Relaxed structures from a DFT study of an adlayer of atomic Cl on N/Ti-terminated TiN(100)

They can include metastable forms and reference structures, such as a clean host or a free molecule. Learned potentials proposed many of the starting structures, and made any amorphous part.

A slab (ClN48Ti48), relaxed in rev-vdW-DF2 with the first 48 atoms held:
97
Lattice="10.7848 0 0 -4.148 9.9552 0 0 0 22.5" pbc="T T F"
N 0.01 0 6
Ti 2.084 0.415 6
N 4.158 0.83 6
Ti 6.232 1.244 6
N 8.306 1.659 6
Ti -0.405 2.074 6
N 1.669 2.489 6
Ti 3.743 2.904 6
N 5.817 3.318 6
Ti 7.891 3.733 6
N -0.82 4.148 6
Ti 1.254 4.563 6
N 3.328 4.978 6
Ti 5.402 5.392 6
N 7.476 5.807 6
Ti -1.234 6.222 6
N 0.84 6.637 6
Ti 2.914 7.052 6
N 4.988 7.466 6
Ti 7.062 7.881 6
N -1.649 8.296 6
Ti 0.425 8.711 6
N 2.499 9.126 6
Ti 4.573 9.54 6
Ti 0.01 0 8.115
N 2.084 0.415 8.115
Ti 4.158 0.83 8.115
N 6.232 1.244 8.115
Ti 8.306 1.659 8.115
N -0.405 2.074 8.115
Ti 1.669 2.489 8.115
N 3.743 2.904 8.115
Ti 5.817 3.318 8.115
N 7.891 3.733 8.115
Ti -0.82 4.148 8.115
N 1.254 4.563 8.115
Ti 3.328 4.978 8.115
N 5.402 5.392 8.115
Ti 7.476 5.807 8.115
N -1.234 6.222 8.115
Ti 0.84 6.637 8.115
N 2.914 7.052 8.115
Ti 4.988 7.466 8.115
N 7.062 7.881 8.115
Ti -1.649 8.296 8.115
N 0.425 8.711 8.115
Ti 2.499 9.126 8.115
N 4.573 9.54 8.115
N 0.009 0.001 10.242
Ti 2.079 0.411 10.225
N 4.158 0.83 10.247
Ti 6.231 1.274 10.222
N 8.303 1.661 10.245
Ti -0.413 2.068 10.222
N 1.673 2.49 10.244
Ti 3.771 2.914 10.222
Ti 7.863 3.723 10.223
N -0.824 4.147 10.244
Ti 1.262 4.569 10.222
N 3.331 4.976 10.245
Ti 5.403 5.363 10.222
N 7.476 5.807 10.247
Ti -1.23 6.226 10.225
N 0.841 6.636 10.242
Ti 2.911 7.042 10.222
N 4.988 7.462 10.244
Ti 7.064 7.887 10.225
N -1.649 8.296 10.244
Ti 0.423 8.705 10.225
N 2.498 9.13 10.244
Ti 4.575 9.55 10.222
N 5.817 3.318 10.272
Ti 0.007 0.002 12.239
Ti 4.161 0.835 12.242
Ti 8.3 1.663 12.243
Ti 1.665 2.488 12.232
Ti -0.817 4.15 12.233
Ti 3.334 4.974 12.244
Ti 7.473 5.802 12.242
Ti 0.843 6.635 12.239
Ti 4.987 7.47 12.232
Ti -1.649 8.296 12.24
Ti 2.498 9.122 12.233
N 6.234 1.227 12.345
N 3.727 2.899 12.344
N 7.907 3.738 12.345
N 5.401 5.409 12.344
N 2.084 0.416 12.384
N -0.404 2.076 12.382
N 1.254 4.561 12.382
N -1.234 6.221 12.384
N 2.916 7.053 12.382
N 7.06 7.881 12.384
N 0.426 8.711 12.384
N 4.571 9.539 12.382
Ti 5.819 3.317 12.457
Cl 5.821 3.316 14.815

A slab (Cl4N48Ti48), relaxed in rev-vdW-DF2 with the first 48 atoms held:
100
Lattice="10.7848 0 0 -4.148 9.9552 0 0 0 22.5" pbc="T T F"
N 0.01 0 6
Ti 2.084 0.415 6
N 4.158 0.83 6
Ti 6.232 1.244 6
N 8.306 1.659 6
Ti -0.405 2.074 6
N 1.669 2.489 6
Ti 3.743 2.904 6
N 5.817 3.318 6
Ti 7.891 3.733 6
N -0.82 4.148 6
Ti 1.254 4.563 6
N 3.328 4.978 6
Ti 5.402 5.392 6
N 7.476 5.807 6
Ti -1.234 6.222 6
N 0.84 6.637 6
Ti 2.914 7.052 6
N 4.988 7.466 6
Ti 7.062 7.881 6
N -1.649 8.296 6
Ti 0.425 8.711 6
N 2.499 9.126 6
Ti 4.573 9.54 6
Ti 0.01 0 8.115
N 2.084 0.415 8.115
Ti 4.158 0.83 8.115
N 6.232 1.244 8.115
Ti 8.306 1.659 8.115
N -0.405 2.074 8.115
Ti 1.669 2.489 8.115
N 3.743 2.904 8.115
Ti 5.817 3.318 8.115
N 7.891 3.733 8.115
Ti -0.82 4.148 8.115
N 1.254 4.563 8.115
Ti 3.328 4.978 8.115
N 5.402 5.392 8.115
Ti 7.476 5.807 8.115
N -1.234 6.222 8.115
Ti 0.84 6.637 8.115
N 2.914 7.052 8.115
Ti 4.988 7.466 8.115
N 7.062 7.881 8.115
Ti -1.649 8.296 8.115
N 0.425 8.711 8.115
Ti 2.499 9.126 8.115
N 4.573 9.54 8.115
Ti 2.075 0.44 10.219
N 4.162 0.827 10.247
Ti 6.258 1.246 10.219
Ti -0.405 2.074 10.228
Ti 3.717 2.902 10.219
N 5.813 3.321 10.247
Ti 7.9 3.708 10.219
Ti 1.254 4.563 10.228
Ti 5.394 5.417 10.219
N 7.481 5.804 10.247
Ti -1.208 6.224 10.219
Ti 2.914 7.052 10.228
Ti 7.035 7.88 10.219
N -1.653 8.299 10.247
Ti 0.433 8.686 10.219
Ti 4.573 9.54 10.228
N 0.009 0.001 10.251
N 8.311 1.656 10.271
N 1.664 2.492 10.271
N -0.818 4.147 10.251
N 3.327 4.978 10.251
N 0.845 6.633 10.271
N 4.982 7.47 10.271
N 2.5 9.125 10.251
Ti 0.009 0.001 12.249
Ti 4.148 0.836 12.231
Ti 5.827 3.312 12.231
Ti -0.818 4.147 12.249
Ti 3.327 4.979 12.249
Ti 7.467 5.814 12.231
Ti -1.639 8.289 12.231
Ti 2.5 9.125 12.249
N 2.088 0.403 12.334
N 6.219 1.243 12.334
N -0.405 2.074 12.312
N 3.756 2.905 12.334
N 7.887 3.745 12.334
N 1.254 4.563 12.312
N 5.406 5.38 12.334
N -1.247 6.221 12.334
N 2.914 7.052 12.312
N 7.074 7.882 12.334
N 0.421 8.723 12.334
N 4.573 9.54 12.312
Ti 8.301 1.662 12.508
Ti 1.674 2.486 12.508
Ti 0.835 6.64 12.508
Ti 4.992 7.463 12.508
Cl 8.312 1.655 14.783
Cl 1.663 2.493 14.783
Cl 0.846 6.633 14.783
Cl 4.981 7.471 14.783

A slab (Cl4N48Ti48), relaxed in rev-vdW-DF2 with the first 48 atoms held:
100
Lattice="10.7848 0 0 -4.148 9.9552 0 0 0 22.5" pbc="T T F"
N 0.01 0 6
Ti 2.084 0.415 6
N 4.158 0.83 6
Ti 6.232 1.244 6
N 8.306 1.659 6
Ti -0.405 2.074 6
N 1.669 2.489 6
Ti 3.743 2.904 6
N 5.817 3.318 6
Ti 7.891 3.733 6
N -0.82 4.148 6
Ti 1.254 4.563 6
N 3.328 4.978 6
Ti 5.402 5.392 6
N 7.476 5.807 6
Ti -1.234 6.222 6
N 0.84 6.637 6
Ti 2.914 7.052 6
N 4.988 7.466 6
Ti 7.062 7.881 6
N -1.649 8.296 6
Ti 0.425 8.711 6
N 2.499 9.126 6
Ti 4.573 9.54 6
Ti 0.01 0 8.115
N 2.084 0.415 8.115
Ti 4.158 0.83 8.115
N 6.232 1.244 8.115
Ti 8.306 1.659 8.115
N -0.405 2.074 8.115
Ti 1.669 2.489 8.115
N 3.743 2.904 8.115
Ti 5.817 3.318 8.115
N 7.891 3.733 8.115
Ti -0.82 4.148 8.115
N 1.254 4.563 8.115
Ti 3.328 4.978 8.115
N 5.402 5.392 8.115
Ti 7.476 5.807 8.115
N -1.234 6.222 8.115
Ti 0.84 6.637 8.115
N 2.914 7.052 8.115
Ti 4.988 7.466 8.115
N 7.062 7.881 8.115
Ti -1.649 8.296 8.115
N 0.425 8.711 8.115
Ti 2.499 9.126 8.115
N 4.573 9.54 8.115
Ti 2.087 0.377 10.219
Ti 6.27 1.228 10.228
Ti -0.434 2.056 10.215
N 1.668 2.484 10.247
Ti 3.75 2.934 10.217
Ti 7.886 3.699 10.215
N -0.816 4.154 10.248
Ti 1.292 4.579 10.219
Ti 5.366 5.381 10.219
N 7.473 5.804 10.247
Ti -1.234 6.263 10.219
Ti 2.905 7.048 10.221
Ti 7.087 7.9 10.217
Ti 0.424 8.701 10.221
Ti 4.543 9.569 10.228
N 4.164 0.834 10.252
N 8.306 1.659 10.276
N 5.819 3.312 10.251
N 3.328 4.982 10.269
N 0.839 6.636 10.251
N 4.989 7.473 10.252
N -1.645 8.297 10.269
N 2.496 9.122 10.273
N -4.145 9.954 10.251
Ti 0.017 0.004 12.245
Ti 4.154 0.816 12.237
Ti 1.678 2.501 12.228
Ti 5.818 3.327 12.245
Ti -0.826 4.138 12.23
Ti 7.484 5.82 12.228
Ti 4.977 7.457 12.237
N 2.083 0.431 12.337
N 6.225 1.245 12.341
N -0.38 2.08 12.317
N 3.747 2.889 12.331
N 7.887 3.759 12.317
N 1.24 4.556 12.337
N 5.418 5.398 12.337
N -1.235 6.206 12.337
Ti 0.838 6.635 12.252
N 2.918 7.044 12.295
N 7.046 7.879 12.331
N 0.416 8.712 12.295
N 4.576 9.534 12.341
Ti 8.311 1.667 12.498
Ti 3.329 4.973 12.499
Ti -1.653 8.295 12.499
Ti 2.498 9.124 12.521
Cl 8.448 1.873 14.771
Cl 3.328 4.983 14.783
Cl -1.645 8.298 14.783
Cl 2.363 8.921 14.768

A slab (Cl4N48Ti48), relaxed in rev-vdW-DF2 with the first 48 atoms held:
100
Lattice="10.7848 0 0 -4.148 9.9552 0 0 0 22.5" pbc="T T F"
N 0.01 0 6
Ti 2.084 0.415 6
N 4.158 0.83 6
Ti 6.232 1.244 6
N 8.306 1.659 6
Ti -0.405 2.074 6
N 1.669 2.489 6
Ti 3.743 2.904 6
N 5.817 3.318 6
Ti 7.891 3.733 6
N -0.82 4.148 6
Ti 1.254 4.563 6
N 3.328 4.978 6
Ti 5.402 5.392 6
N 7.476 5.807 6
Ti -1.234 6.222 6
N 0.84 6.637 6
Ti 2.914 7.052 6
N 4.988 7.466 6
Ti 7.062 7.881 6
N -1.649 8.296 6
Ti 0.425 8.711 6
N 2.499 9.126 6
Ti 4.573 9.54 6
Ti 0.01 0 8.115
N 2.084 0.415 8.115
Ti 4.158 0.83 8.115
N 6.232 1.244 8.115
Ti 8.306 1.659 8.115
N -0.405 2.074 8.115
Ti 1.669 2.489 8.115
N 3.743 2.904 8.115
Ti 5.817 3.318 8.115
N 7.891 3.733 8.115
Ti -0.82 4.148 8.115
N 1.254 4.563 8.115
Ti 3.328 4.978 8.115
N 5.402 5.392 8.115
Ti 7.476 5.807 8.115
N -1.234 6.222 8.115
Ti 0.84 6.637 8.115
N 2.914 7.052 8.115
Ti 4.988 7.466 8.115
N 7.062 7.881 8.115
Ti -1.649 8.296 8.115
N 0.425 8.711 8.115
Ti 2.499 9.126 8.115
N 4.573 9.54 8.115
N 0.011 0 10.243
Ti 2.082 0.374 10.215
Ti 6.259 1.284 10.23
Ti -0.441 2.055 10.215
N 1.67 2.489 10.247
Ti 3.78 2.922 10.215
Ti 7.865 3.693 10.23
Ti 1.258 4.604 10.215
N 3.329 4.977 10.243
Ti 5.4 5.351 10.215
Ti -1.207 6.262 10.23
Ti 2.878 7.033 10.215
N 4.988 7.466 10.247
Ti 7.098 7.899 10.215
Ti 0.399 8.671 10.23
Ti 4.576 9.581 10.215
N 4.165 0.825 10.253
N 8.304 1.661 10.279
N 5.821 3.316 10.279
N -0.825 4.152 10.252
N 7.484 5.803 10.253
N 0.838 6.638 10.279
N -1.646 8.294 10.279
N 2.493 9.13 10.252
Ti 0.011 0 12.244
Ti 4.152 0.834 12.239
Ti 1.669 2.489 12.214
Ti -0.814 4.144 12.239
Ti 3.329 4.978 12.244
Ti 7.47 5.812 12.239
Ti 4.988 7.467 12.214
Ti 2.505 9.122 12.238
N 2.084 0.441 12.317
N 6.226 1.236 12.345
N -0.381 2.084 12.318
N 3.719 2.894 12.318
N 7.897 3.743 12.345
N 1.255 4.538 12.318
N 5.402 5.418 12.317
N -1.24 6.213 12.345
N 2.937 7.061 12.317
N 7.038 7.872 12.318
N 0.431 8.72 12.345
N 4.573 9.515 12.318
Ti 8.314 1.654 12.505
Ti 5.81 3.323 12.506
Ti 0.847 6.632 12.505
Ti -1.656 8.301 12.506
Cl 8.52 1.518 14.774
Cl 5.606 3.462 14.774
Cl 1.055 6.495 14.774
Cl -1.862 8.44 14.774

A slab (Cl4N48Ti48), relaxed in rev-vdW-DF2 with the first 48 atoms held:
100
Lattice="10.7848 0 0 -4.148 9.9552 0 0 0 22.5" pbc="T T F"
N 0.01 0 6
Ti 2.084 0.415 6
N 4.158 0.83 6
Ti 6.232 1.244 6
N 8.306 1.659 6
Ti -0.405 2.074 6
N 1.669 2.489 6
Ti 3.743 2.904 6
N 5.817 3.318 6
Ti 7.891 3.733 6
N -0.82 4.148 6
Ti 1.254 4.563 6
N 3.328 4.978 6
Ti 5.402 5.392 6
N 7.476 5.807 6
Ti -1.234 6.222 6
N 0.84 6.637 6
Ti 2.914 7.052 6
N 4.988 7.466 6
Ti 7.062 7.881 6
N -1.649 8.296 6
Ti 0.425 8.711 6
N 2.499 9.126 6
Ti 4.573 9.54 6
Ti 0.01 0 8.115
N 2.084 0.415 8.115
Ti 4.158 0.83 8.115
N 6.232 1.244 8.115
Ti 8.306 1.659 8.115
N -0.405 2.074 8.115
Ti 1.669 2.489 8.115
N 3.743 2.904 8.115
Ti 5.817 3.318 8.115
N 7.891 3.733 8.115
Ti -0.82 4.148 8.115
N 1.254 4.563 8.115
Ti 3.328 4.978 8.115
N 5.402 5.392 8.115
Ti 7.476 5.807 8.115
N -1.234 6.222 8.115
Ti 0.84 6.637 8.115
N 2.914 7.052 8.115
Ti 4.988 7.466 8.115
N 7.062 7.881 8.115
Ti -1.649 8.296 8.115
N 0.425 8.711 8.115
Ti 2.499 9.126 8.115
N 4.573 9.54 8.115
Ti 2.115 0.418 10.22
Ti 6.232 1.245 10.224
Ti -0.435 2.07 10.22
Ti 3.752 2.898 10.221
Ti 7.89 3.705 10.217
N -0.816 4.149 10.245
Ti 1.288 4.564 10.215
Ti 5.366 5.411 10.227
Ti -1.234 6.222 10.223
Ti 2.95 7.033 10.228
Ti 7.029 7.88 10.215
N -1.652 8.295 10.245
Ti 0.426 8.739 10.217
Ti 4.565 9.546 10.221
N 0.013 0.004 10.25
N 4.162 0.832 10.268
N 8.302 1.657 10.269
N 1.666 2.485 10.25
N 5.817 3.324 10.255
N 3.33 4.974 10.276
N 7.469 5.803 10.251
N 0.847 6.641 10.251
N 4.986 7.471 10.275
N 2.5 9.12 10.255
Ti 1.679 2.49 12.24
Ti 5.815 3.31 12.247
Ti -0.828 4.144 12.234
Ti 7.481 5.821 12.235
Ti 0.835 6.624 12.235
Ti -1.64 8.301 12.234
Ti 2.501 9.134 12.247
Ti -4.148 9.954 12.24
N 2.074 0.412 12.336
N 6.232 1.244 12.31
N -0.394 2.077 12.335
N 3.745 2.893 12.295
N 7.888 3.746 12.332
N 1.232 4.559 12.317
N 5.409 5.391 12.341
N 2.908 7.053 12.341
N 7.084 7.884 12.317
N 0.429 8.698 12.332
N 4.571 9.552 12.295
N -1.234 6.222 12.375
Ti 4.155 0.823 12.508
Ti 8.31 1.667 12.509
Ti 3.323 4.975 12.508
Ti 4.993 7.468 12.508
Cl 4.165 0.832 14.784
Cl 8.301 1.658 14.784
Cl 3.185 4.771 14.77
Cl 5.134 7.674 14.77

A slab (Cl6N48Ti48), relaxed in rev-vdW-DF2 with the first 48 atoms held:
102
Lattice="10.7848 0 0 -4.148 9.9552 0 0 0 22.5" pbc="T T F"
N 0.01 0 6
Ti 2.084 0.415 6
N 4.158 0.83 6
Ti 6.232 1.244 6
N 8.306 1.659 6
Ti -0.405 2.074 6
N 1.669 2.489 6
Ti 3.743 2.904 6
N 5.817 3.318 6
Ti 7.891 3.733 6
N -0.82 4.148 6
Ti 1.254 4.563 6
N 3.328 4.978 6
Ti 5.402 5.392 6
N 7.476 5.807 6
Ti -1.234 6.222 6
N 0.84 6.637 6
Ti 2.914 7.052 6
N 4.988 7.466 6
Ti 7.062 7.881 6
N -1.649 8.296 6
Ti 0.425 8.711 6
N 2.499 9.126 6
Ti 4.573 9.54 6
Ti 0.01 0 8.115
N 2.084 0.415 8.115
Ti 4.158 0.83 8.115
N 6.232 1.244 8.115
Ti 8.306 1.659 8.115
N -0.405 2.074 8.115
Ti 1.669 2.489 8.115
N 3.743 2.904 8.115
Ti 5.817 3.318 8.115
N 7.891 3.733 8.115
Ti -0.82 4.148 8.115
N 1.254 4.563 8.115
Ti 3.328 4.978 8.115
N 5.402 5.392 8.115
Ti 7.476 5.807 8.115
N -1.234 6.222 8.115
Ti 0.84 6.637 8.115
N 2.914 7.052 8.115
Ti 4.988 7.466 8.115
N 7.062 7.881 8.115
Ti -1.649 8.296 8.115
N 0.425 8.711 8.115
Ti 2.499 9.126 8.115
N 4.573 9.54 8.115
N 0.01 0 10.25
Ti 2.078 0.409 10.216
Ti 6.258 1.283 10.222
Ti -0.407 2.066 10.216
Ti 3.746 2.911 10.216
Ti 7.865 3.694 10.222
Ti 1.261 4.568 10.216
N 3.328 4.978 10.25
Ti 5.396 5.387 10.216
Ti -1.208 6.261 10.222
Ti 2.911 7.044 10.216
Ti 7.064 7.889 10.216
Ti 0.399 8.672 10.222
Ti 4.579 9.546 10.216
N 4.164 0.825 10.255
N 8.31 1.657 10.272
N 1.669 2.489 10.256
N 5.813 3.321 10.272
N -0.826 4.152 10.255
N 7.483 5.803 10.255
N 0.843 6.634 10.272
N 4.988 7.466 10.256
N -1.653 8.299 10.272
N 2.493 9.13 10.255
Ti 0.01 0 12.246
Ti 4.15 0.835 12.234
Ti -0.811 4.142 12.234
Ti 3.328 4.978 12.246
Ti 7.468 5.813 12.234
Ti 2.508 9.12 12.234
N 2.086 0.427 12.29
N 6.228 1.239 12.334
N -0.394 2.08 12.29
N 3.733 2.898 12.29
N 7.895 3.739 12.334
N 1.253 4.551 12.29
N 5.404 5.405 12.29
N -1.238 6.217 12.334
N 2.925 7.058 12.29
N 7.051 7.875 12.29
N 0.428 8.716 12.334
N 4.571 9.528 12.29
Ti 8.31 1.656 12.52
Ti 1.67 2.489 12.524
Ti 5.813 3.321 12.52
Ti 0.844 6.634 12.52
Ti 4.988 7.466 12.524
Ti -1.653 8.299 12.52
Cl 8.511 1.524 14.758
Cl 1.67 2.488 14.765
Cl 5.611 3.456 14.758
Cl 1.047 6.499 14.758
Cl 4.989 7.466 14.765
Cl -1.858 8.435 14.758

A slab (Cl6N48Ti48), relaxed in rev-vdW-DF2 with the first 48 atoms held:
102
Lattice="10.7848 0 0 -4.148 9.9552 0 0 0 22.5" pbc="T T F"
N 0.01 0 6
Ti 2.084 0.415 6
N 4.158 0.83 6
Ti 6.232 1.244 6
N 8.306 1.659 6
Ti -0.405 2.074 6
N 1.669 2.489 6
Ti 3.743 2.904 6
N 5.817 3.318 6
Ti 7.891 3.733 6
N -0.82 4.148 6
Ti 1.254 4.563 6
N 3.328 4.978 6
Ti 5.402 5.392 6
N 7.476 5.807 6
Ti -1.234 6.222 6
N 0.84 6.637 6
Ti 2.914 7.052 6
N 4.988 7.466 6
Ti 7.062 7.881 6
N -1.649 8.296 6
Ti 0.425 8.711 6
N 2.499 9.126 6
Ti 4.573 9.54 6
Ti 0.01 0 8.115
N 2.084 0.415 8.115
Ti 4.158 0.83 8.115
N 6.232 1.244 8.115
Ti 8.306 1.659 8.115
N -0.405 2.074 8.115
Ti 1.669 2.489 8.115
N 3.743 2.904 8.115
Ti 5.817 3.318 8.115
N 7.891 3.733 8.115
Ti -0.82 4.148 8.115
N 1.254 4.563 8.115
Ti 3.328 4.978 8.115
N 5.402 5.392 8.115
Ti 7.476 5.807 8.115
N -1.234 6.222 8.115
Ti 0.84 6.637 8.115
N 2.914 7.052 8.115
Ti 4.988 7.466 8.115
N 7.062 7.881 8.115
Ti -1.649 8.296 8.115
N 0.425 8.711 8.115
Ti 2.499 9.126 8.115
N 4.573 9.54 8.115
Ti 2.05 0.438 10.22
Ti 6.232 1.245 10.212
Ti -0.369 2.051 10.22
Ti 3.744 2.904 10.212
Ti 7.857 3.757 10.22
Ti 1.255 4.563 10.212
Ti 5.438 5.369 10.22
Ti -1.234 6.223 10.212
Ti 2.879 7.075 10.22
Ti 7.062 7.882 10.212
Ti 0.46 8.688 10.22
Ti 4.573 9.541 10.212
N 4.154 0.822 10.254
N 8.312 1.667 10.254
N 1.671 2.492 10.268
N 5.816 3.316 10.268
N -0.824 4.141 10.254
N 3.334 4.985 10.254
N 7.479 5.81 10.268
N 0.839 6.635 10.268
N 4.983 7.459 10.254
N -1.643 8.304 10.254
N 2.501 9.128 10.268
N -4.139 9.953 10.268
Ti 4.165 0.839 12.237
Ti 8.302 1.651 12.237
Ti -0.813 4.157 12.237
Ti 3.324 4.97 12.237
Ti 4.994 7.476 12.237
Ti -1.653 8.288 12.237
N 2.09 0.412 12.333
N 6.233 1.244 12.277
N -0.409 2.078 12.333
N 3.744 2.905 12.277
N 7.898 3.73 12.333
N 1.255 4.563 12.277
N 5.398 5.397 12.333
N -1.233 6.223 12.277
N 2.92 7.048 12.334
N 7.062 7.881 12.277
N 0.42 8.715 12.333
N 4.574 9.541 12.277
Ti 1.673 2.494 12.519
Ti 5.816 3.315 12.52
Ti 7.48 5.812 12.519
Ti 0.839 6.633 12.52
Ti 2.503 9.13 12.519
Ti -4.139 9.952 12.52
Cl 1.805 2.694 14.754
Cl 5.683 3.117 14.755
Cl 7.613 6.012 14.754
Cl 0.706 6.435 14.755
Cl 2.635 9.331 14.754
Cl 6.513 9.753 14.755

A slab (Cl6N48Ti48), relaxed in rev-vdW-DF2 with the first 48 atoms held:
102
Lattice="10.7848 0 0 -4.148 9.9552 0 0 0 22.5" pbc="T T F"
N 0.01 0 6
Ti 2.084 0.415 6
N 4.158 0.83 6
Ti 6.232 1.244 6
N 8.306 1.659 6
Ti -0.405 2.074 6
N 1.669 2.489 6
Ti 3.743 2.904 6
N 5.817 3.318 6
Ti 7.891 3.733 6
N -0.82 4.148 6
Ti 1.254 4.563 6
N 3.328 4.978 6
Ti 5.402 5.392 6
N 7.476 5.807 6
Ti -1.234 6.222 6
N 0.84 6.637 6
Ti 2.914 7.052 6
N 4.988 7.466 6
Ti 7.062 7.881 6
N -1.649 8.296 6
Ti 0.425 8.711 6
N 2.499 9.126 6
Ti 4.573 9.54 6
Ti 0.01 0 8.115
N 2.084 0.415 8.115
Ti 4.158 0.83 8.115
N 6.232 1.244 8.115
Ti 8.306 1.659 8.115
N -0.405 2.074 8.115
Ti 1.669 2.489 8.115
N 3.743 2.904 8.115
Ti 5.817 3.318 8.115
N 7.891 3.733 8.115
Ti -0.82 4.148 8.115
N 1.254 4.563 8.115
Ti 3.328 4.978 8.115
N 5.402 5.392 8.115
Ti 7.476 5.807 8.115
N -1.234 6.222 8.115
Ti 0.84 6.637 8.115
N 2.914 7.052 8.115
Ti 4.988 7.466 8.115
N 7.062 7.881 8.115
Ti -1.649 8.296 8.115
N 0.425 8.711 8.115
Ti 2.499 9.126 8.115
N 4.573 9.54 8.115
Ti 2.118 0.416 10.214
Ti 6.231 1.245 10.216
Ti -0.438 2.073 10.214
Ti 3.748 2.907 10.214
Ti 7.884 3.74 10.216
N -0.814 4.15 10.249
Ti 1.278 4.601 10.218
Ti 5.392 5.42 10.23
Ti -1.234 6.222 10.217
Ti 2.924 7.023 10.231
Ti 7.038 7.844 10.217
N -1.654 8.294 10.249
Ti 0.432 8.704 10.216
Ti 4.568 9.538 10.214
N 4.162 0.828 10.261
N 8.302 1.661 10.26
N 1.664 2.492 10.25
N 5.816 3.325 10.255
N 3.334 4.975 10.277
N 7.474 5.805 10.268
N 0.842 6.639 10.268
N 4.982 7.469 10.276
N 2.5 9.119 10.255
N -4.133 9.952 10.25
Ti 0.002 0.009 12.231
Ti 1.678 2.48 12.231
Ti 5.82 3.309 12.245
Ti -0.825 4.145 12.237
Ti -1.644 8.299 12.237
Ti 2.496 9.136 12.245
N 2.072 0.412 12.333
N 6.232 1.244 12.304
N -0.393 2.076 12.333
N 3.746 2.882 12.274
N 7.892 3.725 12.289
N 1.244 4.558 12.323
N 5.412 5.399 12.321
N -1.234 6.222 12.277
N 2.905 7.045 12.32
N 7.071 7.885 12.322
N 0.424 8.72 12.289
N 4.57 9.563 12.274
Ti 4.155 0.827 12.514
Ti 8.309 1.661 12.515
Ti 3.327 4.963 12.524
Ti 7.483 5.806 12.524
Ti 0.831 6.638 12.524
Ti 4.99 7.481 12.524
Cl 3.407 4.656 14.748
Cl 4.911 7.788 14.748
Cl 4.182 0.835 14.765
Cl 8.283 1.654 14.766
Cl 7.667 5.671 14.757
Cl 0.65 6.776 14.756

A slab (Cl6N48Ti48), relaxed in rev-vdW-DF2 with the first 48 atoms held:
102
Lattice="10.7848 0 0 -4.148 9.9552 0 0 0 22.5" pbc="T T F"
N 0.01 0 6
Ti 2.084 0.415 6
N 4.158 0.83 6
Ti 6.232 1.244 6
N 8.306 1.659 6
Ti -0.405 2.074 6
N 1.669 2.489 6
Ti 3.743 2.904 6
N 5.817 3.318 6
Ti 7.891 3.733 6
N -0.82 4.148 6
Ti 1.254 4.563 6
N 3.328 4.978 6
Ti 5.402 5.392 6
N 7.476 5.807 6
Ti -1.234 6.222 6
N 0.84 6.637 6
Ti 2.914 7.052 6
N 4.988 7.466 6
Ti 7.062 7.881 6
N -1.649 8.296 6
Ti 0.425 8.711 6
N 2.499 9.126 6
Ti 4.573 9.54 6
Ti 0.01 0 8.115
N 2.084 0.415 8.115
Ti 4.158 0.83 8.115
N 6.232 1.244 8.115
Ti 8.306 1.659 8.115
N -0.405 2.074 8.115
Ti 1.669 2.489 8.115
N 3.743 2.904 8.115
Ti 5.817 3.318 8.115
N 7.891 3.733 8.115
Ti -0.82 4.148 8.115
N 1.254 4.563 8.115
Ti 3.328 4.978 8.115
N 5.402 5.392 8.115
Ti 7.476 5.807 8.115
N -1.234 6.222 8.115
Ti 0.84 6.637 8.115
N 2.914 7.052 8.115
Ti 4.988 7.466 8.115
N 7.062 7.881 8.115
Ti -1.649 8.296 8.115
N 0.425 8.711 8.115
Ti 2.499 9.126 8.115
N 4.573 9.54 8.115
Ti 2.085 0.41 10.215
Ti 6.258 1.255 10.235
Ti -0.397 2.064 10.21
N 1.673 2.486 10.25
Ti 3.748 2.904 10.215
Ti 7.865 3.691 10.219
Ti 1.266 4.558 10.21
N 3.327 4.983 10.248
Ti 5.398 5.353 10.209
N 7.48 5.804 10.249
Ti -1.206 6.262 10.219
Ti 2.863 7.071 10.218
Ti 7.096 7.9 10.209
Ti 0.425 8.683 10.235
Ti 4.536 9.579 10.218
N -4.143 9.954 10.248
N 4.166 0.824 10.263
N 8.309 1.663 10.279
N 5.816 3.312 10.272
N -0.826 4.152 10.255
N 0.837 6.632 10.279
N 4.982 7.47 10.253
N -1.644 8.3 10.272
N 2.491 9.13 10.274
Ti 0.02 0.003 12.237
Ti 4.151 0.834 12.246
Ti -0.81 4.141 12.236
Ti 3.329 4.967 12.237
Ti 7.467 5.814 12.227
Ti 4.982 7.47 12.217
N 2.086 0.424 12.289
N 6.236 1.255 12.327
N -0.376 2.081 12.267
N 3.736 2.898 12.289
N 7.889 3.751 12.319
N 1.259 4.533 12.267
N 5.398 5.416 12.314
N -1.252 6.216 12.319
N 2.924 7.046 12.318
N 7.038 7.876 12.314
N 0.415 8.703 12.327
N 4.582 9.532 12.318
Ti 8.326 1.673 12.516
Ti 1.67 2.488 12.522
Ti 5.814 3.33 12.521
Ti 0.834 6.612 12.516
Ti -1.661 8.294 12.521
Ti 2.502 9.123 12.539
Cl 8.692 1.81 14.737
Cl 0.849 6.223 14.737
Cl 1.675 2.485 14.76
Cl 5.617 3.437 14.765
Cl -1.834 8.436 14.765
Cl 2.477 9.14 14.771
